Relaxed structures from a DFT study of interstitial N at the metastable form of the coincidence interface of tetragonal MoSi2(110) with O-terminated α-quartz SiO2(0001)

They can include metastable forms and reference structures, such as a clean host or a free molecule. Learned potentials proposed many of the starting structures, and made any amorphous part.

A periodic cell (Mo47NO84Si129), relaxed in r2SCAN with the first 48 atoms held:
261
Lattice="13.5521 0 0 6.7438 11.755 0 -0.3492 -0.0214 22.9423" pbc="T T T"
Si 16.511 5.204 0.283
Si 14.201 8.97 0.311
Si 11.928 5.315 0.405
Si 16.348 10.415 0.366
Si 7.39 2.471 0.475
Si 7.372 5.053 0.524
Si 7.349 10.39 0.49
Si 11.913 10.464 0.505
Si 9.685 6.475 0.552
Si 2.932 2.704 0.697
Mo 14.153 3.912 0.733
Mo 16.514 7.814 0.707
Mo 9.684 11.626 0.666
Mo 9.665 3.846 0.772
Si 14.214 6.468 0.814
Mo 7.365 7.794 0.77
Mo 11.899 7.837 0.845
Mo 18.674 11.575 0.752
Mo 14.141 11.664 0.805
Si 5.2 1.276 0.875
Si 9.543 1.252 0.949
Mo 5.162 3.832 0.851
Si 5.188 6.374 0.884
Si 9.77 9.127 0.893
Si 18.676 9.068 0.992
Si 13.552 1.611 1.136
Si 11.629 4.915 20.429
Si 16.412 6.561 20.674
Si 6.897 3.696 20.789
Si 12.889 10.057 20.752
Si 10.749 0.169 20.889
Si 2.037 1.526 20.91
O 11.441 3.391 20.943
Si 7.869 8.209 20.998
O 2.691 5.187 21.535
O 13.506 8.804 21.571
O 2.252 0.127 21.681
O 7.321 2.45 21.734
O 11.479 5.898 21.707
O 16.265 7.817 21.652
O 6.627 4.956 21.784
O 17.121 10.687 21.896
O 12.354 11.065 21.929
O 11.217 1.247 22.045
O 7.086 9.258 22.014
O 1.825 2.641 22.101
O 8.364 7.029 22.054
Si 11.406 2.902 22.54
Mo 1.786 1.884 2.915
Si 8.562 3.203 2.942
Si 10.793 4.499 2.89
Si 15.297 4.526 2.932
Si 13.048 8.452 2.945
Si 8.537 11.036 2.922
Si 13.056 11.019 2.933
Si 17.536 11.031 2.921
Si 4.016 0.562 2.974
Si 8.522 0.551 3.035
Mo 6.276 1.89 3.04
Mo 10.822 1.87 3.017
Si 4.034 3.227 2.997
Si 13.035 3.304 2.96
Si 6.289 4.479 2.961
Mo 4.021 5.828 3.041
Mo 8.542 5.823 2.965
Mo 13.059 5.838 2.988
Si 6.296 7.112 3.008
Si 10.807 7.127 2.972
Si 15.339 7.143 2.953
Si 8.499 8.408 2.963
Mo 6.281 9.726 3.044
Mo 10.773 9.743 3.045
Mo 15.313 9.727 3.036
Si 13.057 0.472 3.101
Si 17.519 8.418 3.052
Si 5.166 1.248 5.218
Si 9.698 1.26 5.235
Si 2.873 2.549 5.23
Mo 14.184 3.847 5.225
Mo 9.676 3.857 5.236
Si 7.425 5.164 5.225
Si 11.925 5.17 5.243
Si 5.129 6.46 5.244
Si 9.644 6.451 5.208
Si 14.161 6.47 5.224
Mo 11.917 7.77 5.24
Si 9.653 9.079 5.218
Si 14.181 9.091 5.225
Mo 9.627 11.712 5.232
Si 0.649 1.259 5.251
Si 7.417 2.554 5.261
Si 11.923 2.559 5.253
Mo 5.145 3.861 5.257
Si 16.432 5.17 5.264
Mo 7.397 7.763 5.258
Mo 16.427 7.769 5.279
Si 5.142 9.08 5.258
Si 7.393 10.367 5.268
Si 11.909 10.381 5.25
Si 16.409 10.378 5.255
Mo 14.16 11.7 5.253
Mo 18.681 11.694 5.271
Si 4.009 0.594 7.467
Si 8.546 0.608 7.489
Si 13.023 0.597 7.526
Mo 1.745 1.905 7.495
Mo 6.27 1.919 7.489
Mo 10.79 1.921 7.497
Si 4.024 3.223 7.5
Si 8.554 3.215 7.548
Si 6.263 4.51 7.519
Mo 4.004 5.832 7.512
Mo 8.538 5.802 7.51
Mo 13.056 5.798 7.502
Si 6.276 7.115 7.533
Si 10.795 7.114 7.457
Si 15.289 7.157 7.525
Si 8.517 8.409 7.52
Si 13.062 8.448 7.539
Si 17.549 8.435 7.54
Mo 6.259 9.712 7.49
Mo 10.752 9.733 7.452
Mo 15.292 9.742 7.509
Si 8.498 11.032 7.51
Si 13.033 11.05 7.494
Si 17.552 11.057 7.532
Si 13.043 3.206 7.576
Si 10.799 4.484 7.57
Si 15.3 4.509 7.564
Si 5.136 1.274 9.744
Si 14.106 1.281 9.728
Si 2.915 2.448 9.684
Mo 5.119 3.868 9.659
Si 9.716 6.447 9.715
Mo 7.436 7.713 9.748
Mo 11.969 7.795 9.653
Si 7.328 10.325 9.749
Si 11.785 10.417 9.655
Si 16.332 10.454 9.733
Mo 9.554 11.657 9.682
Mo 14.069 11.731 9.665
Mo 18.668 11.735 9.696
Si 9.729 1.271 9.751
Si 7.335 2.543 9.791
Mo 14.284 3.833 9.842
Mo 9.704 3.855 9.821
Si 7.448 5.107 9.751
Si 12.034 5.109 9.808
Si 2.927 5.255 9.802
Si 5.092 6.473 9.789
Si 14.184 6.521 9.751
Mo 16.4 7.866 9.765
Si 9.705 9.034 9.777
Si 5.177 9.126 9.783
Mo 13.995 9.235 10.463
Mo 11.866 2.513 10.836
O 10 3.632 11.947
Si 8.82 11.35 11.938
Si 15.559 3.852 11.962
Si 7.605 6.716 11.971
Si 16.722 8.67 12.012
Si 13.232 11.572 12.065
Si 12.406 8.16 12.205
N 13.064 9.799 12.183
O 3.404 3.045 12.428
O 0.671 0.031 12.644
O 5.205 0.847 12.564
O 12.368 1.974 12.646
O 8.694 5.792 12.752
O 18.17 8.726 12.765
O 13.469 7.112 12.934
O 6.297 6.644 12.972
O 15.796 9.571 12.987
O 9.464 10.317 12.987
O 15.21 4.952 13.109
O 11.047 8.136 13.111
O 7.651 0.131 13.199
Si 9.374 4.379 13.247
Si 4.445 2.082 13.328
Si 13.269 0.987 13.562
Si 5.495 7.81 13.768
Si 14.26 6.061 13.865
Si 10.323 9.328 13.919
O 5.56 3.068 13.976
O 8.194 3.546 14.047
Si 15.18 10.708 13.982
O 10.561 4.737 14.295
O 3.435 1.428 14.414
O 6.603 8.779 14.44
O 12.306 0.064 14.486
O 14.322 1.801 14.506
O 13.175 5.235 14.729
O 11.437 10.224 14.659
O 16.423 11.378 14.736
O 15.315 6.915 14.753
O 4.466 7.124 14.801
Si 6.846 3.356 14.945
O 9.278 8.605 14.897
O 14.145 10.013 15.011
Si 2.145 1.677 15.367
Si 11.705 5.04 15.387
Si 7.796 8.568 15.519
Si 17.798 11.676 15.504
Si 16.653 6.966 15.662
Si 12.681 10.138 15.689
O 6.565 4.696 15.829
O 6.944 2.115 15.994
O 2.324 3.08 16.127
O 7.588 7.117 16.143
O 11.327 6.397 16.195
O 10.844 1.315 16.283
O 2.103 0.411 16.371
O 11.823 3.788 16.409
O 3.238 5.574 16.457
O 18.066 10.448 16.534
O 16.518 8.257 16.628
O 12.47 8.813 16.56
O 7.702 9.745 16.598
O 12.601 11.488 16.555
Si 7.133 5.779 16.894
Si 6.48 1.088 17.16
Si 11.248 2.535 17.247
Si 2.578 4.285 17.166
Si 11.865 7.495 17.253
Si 8.358 10.993 17.369
Si 17.281 9.397 17.495
O 8.474 5.185 17.573
O 14.704 4.722 17.788
O 7.826 0.679 17.973
O 9.925 3.012 18.05
O 5.991 6.204 17.968
O 5.309 1.712 18.098
O 13.111 6.877 18.065
O 10.613 7.979 18.174
O 12.397 1.993 18.254
O 3.621 3.772 18.277
O 16.161 10.237 18.331
O 9.614 10.469 18.254
O 7.161 11.564 18.267
O 4.837 8.636 18.41
Si 9.248 4.333 18.696
Si 14.064 5.811 18.803
Si 15.238 11.393 19.012
Si 13.138 0.864 19.136
Si 4.436 2.652 19.098
Si 5.462 7.281 19.071
Si 10.244 9.245 19.119
O 10.454 5.215 19.344
O 15.273 6.594 19.516
O 8.131 3.94 19.787
O 13.116 5.013 19.829
O 11.614 9.698 19.832
O 14.035 10.726 19.845
O 18.785 11.728 19.95
O 9.459 0.512 19.996
O 3.338 1.828 19.973
O 5.502 3.4 20.045
O 4.325 6.575 19.959
O 6.767 7.68 19.959
O 0.646 1.601 20.098
O 9.14 8.804 20.227

A periodic cell (Mo47NO84Si129), relaxed in r2SCAN with the first 48 atoms held:
261
Lattice="13.5521 0 0 6.7438 11.755 0 -0.3492 -0.0214 22.9423" pbc="T T T"
Si 16.511 5.204 0.283
Si 14.201 8.97 0.311
Si 11.928 5.315 0.405
Si 16.348 10.415 0.366
Si 7.39 2.471 0.475
Si 7.372 5.053 0.524
Si 7.349 10.39 0.49
Si 11.913 10.464 0.505
Si 9.685 6.475 0.552
Si 2.932 2.704 0.697
Mo 14.153 3.912 0.733
Mo 16.514 7.814 0.707
Mo 9.684 11.626 0.666
Mo 9.665 3.846 0.772
Si 14.214 6.468 0.814
Mo 7.365 7.794 0.77
Mo 11.899 7.837 0.845
Mo 18.674 11.575 0.752
Mo 14.141 11.664 0.805
Si 5.2 1.276 0.875
Si 9.543 1.252 0.949
Mo 5.162 3.832 0.851
Si 5.188 6.374 0.884
Si 9.77 9.127 0.893
Si 18.676 9.068 0.992
Si 13.552 1.611 1.136
Si 11.629 4.915 20.429
Si 16.412 6.561 20.674
Si 6.897 3.696 20.789
Si 12.889 10.057 20.752
Si 10.749 0.169 20.889
Si 2.037 1.526 20.91
O 11.441 3.391 20.943
Si 7.869 8.209 20.998
O 2.691 5.187 21.535
O 13.506 8.804 21.571
O 2.252 0.127 21.681
O 7.321 2.45 21.734
O 11.479 5.898 21.707
O 16.265 7.817 21.652
O 6.627 4.956 21.784
O 17.121 10.687 21.896
O 12.354 11.065 21.929
O 11.217 1.247 22.045
O 7.086 9.258 22.014
O 1.825 2.641 22.101
O 8.364 7.029 22.054
Si 11.406 2.902 22.54
Mo 1.791 1.878 2.917
Si 8.567 3.201 2.94
Si 10.796 4.5 2.886
Si 15.299 4.525 2.922
Si 15.344 7.142 2.943
Si 13.051 8.45 2.942
Si 8.541 11.032 2.917
Si 13.06 11.015 2.927
Si 17.537 11.029 2.915
Si 8.523 0.549 3.037
Si 4.019 0.557 2.972
Mo 6.281 1.885 3.044
Mo 10.823 1.868 3.021
Si 4.04 3.224 2.993
Si 13.039 3.303 2.953
Si 6.295 4.477 2.957
Mo 4.027 5.827 3.043
Mo 8.547 5.823 2.975
Mo 13.064 5.837 2.992
Si 6.304 7.112 3.005
Si 10.812 7.127 2.971
Si 8.504 8.405 2.963
Si 17.523 8.416 3.046
Mo 6.285 9.723 3.048
Mo 15.316 9.725 3.045
Si 13.058 0.467 3.097
Mo 10.777 9.741 3.051
Si 5.176 1.245 5.215
Si 0.656 1.257 5.239
Si 9.707 1.259 5.235
Si 2.88 2.542 5.215
Si 11.927 2.557 5.243
Mo 14.188 3.844 5.224
Mo 9.682 3.859 5.246
Si 2.887 5.161 5.246
Si 7.434 5.163 5.224
Si 11.929 5.166 5.236
Si 5.138 6.455 5.233
Si 9.651 6.451 5.214
Si 14.162 6.464 5.209
Si 9.667 9.079 5.226
Si 14.188 9.088 5.22
Si 16.417 10.377 5.244
Mo 9.636 11.705 5.243
Si 7.424 2.552 5.252
Mo 5.157 3.851 5.256
Mo 7.405 7.768 5.274
Mo 11.923 7.769 5.253
Mo 16.432 7.774 5.28
Si 5.152 9.08 5.257
Si 7.399 10.366 5.264
Si 11.917 10.377 5.252
Mo 14.172 11.69 5.274
Mo 18.689 11.685 5.277
Si 4.016 0.584 7.451
Si 8.542 0.629 7.477
Si 13.037 0.603 7.512
Mo 1.752 1.9 7.485
Mo 6.292 1.903 7.51
Mo 10.793 1.918 7.496
Si 4.032 3.215 7.481
Si 8.569 3.225 7.54
Si 13.05 3.208 7.549
Si 6.282 4.502 7.51
Si 15.31 4.495 7.533
Mo 4.021 5.812 7.484
Mo 8.55 5.806 7.531
Mo 13.056 5.801 7.509
Si 6.291 7.099 7.53
Si 10.811 7.117 7.474
Si 15.301 7.117 7.481
Si 8.533 8.412 7.519
Si 13.074 8.441 7.514
Si 17.559 8.402 7.503
Mo 6.247 9.701 7.528
Mo 10.775 9.728 7.488
Si 8.503 11.031 7.513
Si 13.029 11.043 7.515
Si 17.559 11.068 7.525
Si 10.808 4.487 7.58
Mo 15.273 9.741 7.571
Mo 5.121 3.861 9.634
Mo 11.92 0.044 9.703
Si 5.082 1.281 9.672
Si 9.727 1.342 9.742
Si 14.137 1.28 9.71
Si 2.91 2.468 9.673
Si 9.732 6.452 9.725
Si 14.223 6.477 9.693
Mo 12.019 7.811 9.715
Mo 16.392 7.812 9.684
Si 16.288 10.609 9.67
Mo 9.575 11.671 9.68
Mo 14.068 11.742 9.738
Si 7.339 2.605 9.789
Mo 14.296 3.834 9.812
Mo 9.714 3.877 9.83
Si 7.448 5.129 9.773
Si 12.046 5.068 9.825
Si 2.927 5.221 9.754
Si 5.062 6.434 9.78
Mo 7.464 7.731 9.761
Si 5.353 8.953 9.783
Si 9.712 9.059 9.765
Si 7.356 10.379 9.784
Si 11.825 10.409 9.751
Mo 14.175 9.135 10.416
N 17.628 9.857 10.65
Mo 11.946 2.396 10.82
Si 15.522 3.886 11.923
Si 16.785 8.87 11.913
Si 8.892 11.333 11.942
Si 6.688 0.583 11.959
O 9.896 3.691 11.976
Si 7.554 6.748 11.978
Si 12.34 7.614 12.061
O 3.421 3.185 12.375
O 5.32 1.265 12.551
O 15.562 9.748 12.632
O 12.472 1.976 12.654
O 0.799 0.009 12.754
O 8.618 5.865 12.836
O 9.535 10.155 12.846
O 6.17 6.667 12.881
O 13.547 6.903 12.884
O 17.942 8.707 13.038
O 15.212 4.822 13.208
O 11.268 8.078 13.184
O 7.604 0.302 13.277
Si 9.314 4.434 13.272
Si 4.41 2.343 13.376
Si 13.323 0.968 13.589
Si 5.421 7.751 13.829
Si 14.296 5.938 13.943
Si 10.367 9.235 13.862
Si 15.136 10.757 13.859
O 5.459 3.314 14.124
O 8.142 3.581 14.073
O 10.523 4.787 14.307
O 3.422 1.528 14.369
O 6.592 8.682 14.449
O 12.3 0.052 14.459
O 14.308 1.783 14.601
O 11.386 10.225 14.627
O 16.445 11.249 14.63
O 13.161 5.194 14.8
O 15.334 6.847 14.787
O 9.286 8.473 14.773
O 14.072 9.979 14.791
O 4.515 6.995 14.923
Si 6.818 3.496 15.016
Si 2.171 1.768 15.39
Si 11.666 5.035 15.415
Si 7.84 8.607 15.48
Si 17.78 11.653 15.455
Si 12.674 10.145 15.605
Si 16.658 6.961 15.721
O 6.635 4.88 15.832
O 2.349 3.222 16.043
O 6.897 2.244 16.058
O 10.758 1.298 16.216
O 11.332 6.411 16.206
O 7.848 9.961 16.332
O 11.75 3.765 16.41
O 7.649 7.303 16.379
O 12.683 11.527 16.423
O 2.231 0.595 16.5
O 12.5 8.836 16.514
O 18.062 10.469 16.526
O 3.219 5.66 16.647
O 16.492 8.323 16.574
Si 7.187 5.885 16.968
Si 6.482 1.111 17.145
Si 11.194 2.487 17.223
Si 2.569 4.305 17.214
Si 11.896 7.521 17.237
Si 8.417 11.078 17.334
Si 17.27 9.418 17.483
O 8.512 5.211 17.592
O 14.676 4.678 17.828
O 7.823 0.685 17.957
O 6.003 6.198 18.023
O 13.145 6.898 18.04
O 5.285 1.638 18.108
O 9.894 2.976 18.057
O 12.362 1.923 18.198
O 10.647 8.005 18.156
O 9.611 10.465 18.242
O 7.155 11.532 18.22
O 3.608 3.709 18.277
O 16.154 10.255 18.321
O 4.814 8.629 18.387
Si 9.256 4.32 18.704
Si 14.065 5.818 18.807
Si 15.231 11.406 19.01
Si 13.14 0.835 19.107
Si 4.443 2.612 19.104
Si 5.451 7.296 19.085
Si 10.247 9.251 19.115
O 10.471 5.2 19.329
O 15.288 6.595 19.502
O 8.137 3.947 19.794
O 13.114 5.043 19.84
O 11.611 9.71 19.831
O 14.028 10.733 19.837
O 18.79 11.72 19.95
O 9.462 0.517 19.99
O 0.665 1.584 20.049
O 3.357 1.806 20
O 5.522 3.384 20.014
O 4.327 6.581 19.973
O 6.754 7.716 19.96
O 9.141 8.79 20.212

A periodic cell (Mo47NO84Si129), relaxed in r2SCAN with the first 48 atoms held:
261
Lattice="13.5521 0 0 6.7438 11.755 0 -0.3492 -0.0214 22.9423" pbc="T T T"
Si 16.511 5.204 0.283
Si 14.201 8.97 0.311
Si 11.928 5.315 0.405
Si 16.348 10.415 0.366
Si 7.39 2.471 0.475
Si 7.372 5.053 0.524
Si 7.349 10.39 0.49
Si 11.913 10.464 0.505
Si 9.685 6.475 0.552
Si 2.932 2.704 0.697
Mo 14.153 3.912 0.733
Mo 16.514 7.814 0.707
Mo 9.684 11.626 0.666
Mo 9.665 3.846 0.772
Si 14.214 6.468 0.814
Mo 7.365 7.794 0.77
Mo 11.899 7.837 0.845
Mo 18.674 11.575 0.752
Mo 14.141 11.664 0.805
Si 5.2 1.276 0.875
Si 9.543 1.252 0.949
Mo 5.162 3.832 0.851
Si 5.188 6.374 0.884
Si 9.77 9.127 0.893
Si 18.676 9.068 0.992
Si 13.552 1.611 1.136
Si 11.629 4.915 20.429
Si 16.412 6.561 20.674
Si 6.897 3.696 20.789
Si 12.889 10.057 20.752
Si 10.749 0.169 20.889
Si 2.037 1.526 20.91
O 11.441 3.391 20.943
Si 7.869 8.209 20.998
O 2.691 5.187 21.535
O 13.506 8.804 21.571
O 2.252 0.127 21.681
O 7.321 2.45 21.734
O 11.479 5.898 21.707
O 16.265 7.817 21.652
O 6.627 4.956 21.784
O 17.121 10.687 21.896
O 12.354 11.065 21.929
O 11.217 1.247 22.045
O 7.086 9.258 22.014
O 1.825 2.641 22.101
O 8.364 7.029 22.054
Si 11.406 2.902 22.54
Mo 1.793 1.885 2.915
Si 8.574 3.206 2.945
Si 10.803 4.501 2.89
Si 15.304 4.527 2.926
Si 15.346 7.143 2.949
Si 13.055 8.45 2.946
Si 8.547 11.034 2.919
Si 13.065 11.018 2.929
Si 17.544 11.032 2.918
Si 4.024 0.562 2.97
Si 8.53 0.551 3.036
Mo 6.286 1.89 3.038
Mo 10.832 1.872 3.018
Si 4.044 3.228 2.995
Si 13.044 3.305 2.96
Si 6.301 4.481 2.959
Mo 4.032 5.83 3.042
Mo 8.554 5.825 2.977
Mo 13.068 5.839 2.997
Si 6.31 7.112 3.006
Si 10.817 7.127 2.975
Si 8.511 8.408 2.966
Si 17.529 8.417 3.047
Mo 6.293 9.725 3.043
Mo 10.784 9.742 3.048
Mo 15.322 9.726 3.037
Si 13.068 0.47 3.097
Si 0.664 1.261 5.244
Si 5.185 1.25 5.21
Si 9.715 1.261 5.231
Si 2.888 2.551 5.219
Si 7.435 2.557 5.249
Mo 9.69 3.86 5.246
Mo 14.196 3.851 5.231
Si 7.448 5.17 5.242
Si 5.15 6.463 5.237
Si 9.667 6.453 5.226
Si 14.169 6.467 5.224
Si 9.68 9.084 5.232
Si 14.199 9.095 5.218
Si 11.928 10.384 5.247
Si 16.427 10.38 5.238
Mo 9.645 11.716 5.228
Si 11.935 2.561 5.253
Mo 5.165 3.862 5.255
Si 2.896 5.171 5.253
Si 11.935 5.171 5.261
Mo 7.421 7.765 5.267
Mo 11.934 7.771 5.254
Mo 16.442 7.776 5.279
Si 5.164 9.081 5.252
Si 7.413 10.368 5.263
Mo 14.182 11.696 5.26
Mo 18.699 11.689 5.268
Si 4.029 0.595 7.444
Si 8.565 0.617 7.475
Si 13.05 0.597 7.518
Mo 1.768 1.91 7.485
Mo 6.301 1.905 7.489
Mo 10.806 1.908 7.488
Si 4.042 3.226 7.478
Si 8.583 3.217 7.537
Si 6.295 4.509 7.507
Si 15.323 4.513 7.547
Mo 4.035 5.835 7.492
Mo 8.577 5.808 7.549
Mo 13.061 5.798 7.541
Si 6.309 7.118 7.538
Si 10.825 7.12 7.517
Si 15.314 7.141 7.487
Si 8.553 8.411 7.512
Si 17.584 8.431 7.516
Si 13.095 8.461 7.491
Mo 6.284 9.703 7.491
Mo 15.296 9.743 7.545
Mo 10.789 9.755 7.468
Si 8.517 11.037 7.505
Si 13.05 11.057 7.517
Si 17.578 11.055 7.515
Si 13.061 3.204 7.562
Si 10.814 4.482 7.636
Mo 5.135 3.867 9.628
Si 0.61 1.299 9.72
Si 5.101 1.285 9.653
Si 9.768 1.268 9.743
Si 2.928 2.485 9.681
Si 14.226 6.513 9.709
Mo 12.043 7.942 9.65
Mo 16.417 7.861 9.733
Si 9.722 9.083 9.728
Si 16.402 10.472 9.707
Mo 9.577 11.688 9.669
Mo 14.119 11.738 9.733
Mo 18.709 11.726 9.682
Si 7.339 2.584 9.754
Mo 9.68 3.772 9.85
Mo 14.329 3.864 9.816
Si 7.443 5.102 9.769
Si 2.969 5.246 9.772
Si 5.125 6.456 9.763
Mo 7.487 7.709 9.766
Si 5.217 9.118 9.794
Si 7.354 10.325 9.758
Si 11.848 10.456 9.755
Si 12.051 4.863 9.932
Si 9.711 6.467 9.9
Mo 14.174 9.167 10.426
Mo 11.921 2.324 10.839
N 11.244 6.219 10.887
Si 6.666 0.543 11.943
Si 15.478 3.873 11.945
Si 8.859 11.326 11.911
O 9.765 3.686 11.978
Si 7.464 6.768 11.993
Si 12.078 7.38 11.997
Si 16.607 8.681 11.961
O 3.366 3.163 12.402
O 5.293 1.251 12.502
O 12.413 1.905 12.662
O 15.401 9.585 12.694
O 7.492 11.71 12.729
O 13.339 6.768 12.83
O 9.531 10.172 12.817
O 8.452 5.829 12.885
O 6.056 6.748 12.862
O 17.897 8.864 12.944
O 11.007 7.93 13.083
O 15.14 4.797 13.236
O 7.484 0.173 13.301
Si 9.211 4.422 13.288
Si 4.373 2.297 13.358
Si 13.295 0.912 13.588
Si 5.335 7.868 13.782
Si 10.327 9.201 13.81
Si 14.173 5.908 13.917
Si 15.081 10.682 13.893
O 5.413 3.268 14.112
O 8.091 3.533 14.119
O 10.446 4.789 14.29
O 3.408 1.458 14.352
O 6.524 8.754 14.435
O 12.297 0.017 14.502
O 11.491 10.1 14.482
O 16.444 11.239 14.515
O 14.298 1.754 14.555
O 15.195 6.887 14.722
O 13.091 5.157 14.833
O 4.362 7.125 14.827
O 9.235 8.606 14.826
Si 6.755 3.393 15.032
O 14.129 9.954 14.966
Si 2.143 1.635 15.367
Si 11.585 4.976 15.415
Si 17.735 11.582 15.435
Si 7.76 8.556 15.475
Si 12.644 10.068 15.618
Si 16.535 6.928 15.654
O 6.534 4.705 15.943
O 6.833 2.083 15.99
O 7.593 7.112 16.128
O 2.312 3.01 16.167
O 2.16 0.34 16.33
O 10.699 1.179 16.276
O 11.673 3.659 16.343
O 11.25 6.316 16.266
O 3.149 5.521 16.408
O 17.96 10.329 16.437
O 12.403 8.748 16.486
O 12.546 11.427 16.475
O 7.682 9.73 16.561
O 16.385 8.184 16.663
Si 7.152 5.807 16.941
Si 6.413 1.018 17.138
Si 11.143 2.418 17.223
Si 2.56 4.236 17.178
Si 11.848 7.444 17.257
Si 8.36 10.958 17.345
Si 17.201 9.334 17.473
O 8.502 5.205 17.589
O 14.698 4.662 17.83
O 7.777 0.618 17.928
O 6.009 6.23 18.001
O 13.14 6.855 18.019
O 5.256 1.621 18.104
O 9.857 2.949 18.055
O 12.333 1.911 18.204
O 10.634 7.947 18.21
O 9.604 10.421 18.234
O 7.167 11.561 18.23
O 3.654 3.762 18.256
O 16.126 10.216 18.312
O 4.784 8.615 18.384
Si 9.25 4.31 18.697
Si 14.073 5.798 18.804
Si 15.225 11.383 18.998
Si 13.134 0.843 19.119
Si 4.44 2.628 19.09
Si 5.449 7.299 19.084
Si 10.25 9.228 19.127
O 10.478 5.18 19.314
O 15.289 6.59 19.498
O 8.138 3.954 19.8
O 13.118 5.035 19.843
O 11.618 9.71 19.82
O 14.036 10.731 19.856
O 9.473 0.5 19.96
O 3.335 1.835 19.977
O 5.529 3.376 20.006
O 4.331 6.574 19.975
O 6.753 7.727 19.953
O 18.798 11.714 19.962
O 0.654 1.596 20.064
O 9.149 8.795 20.236
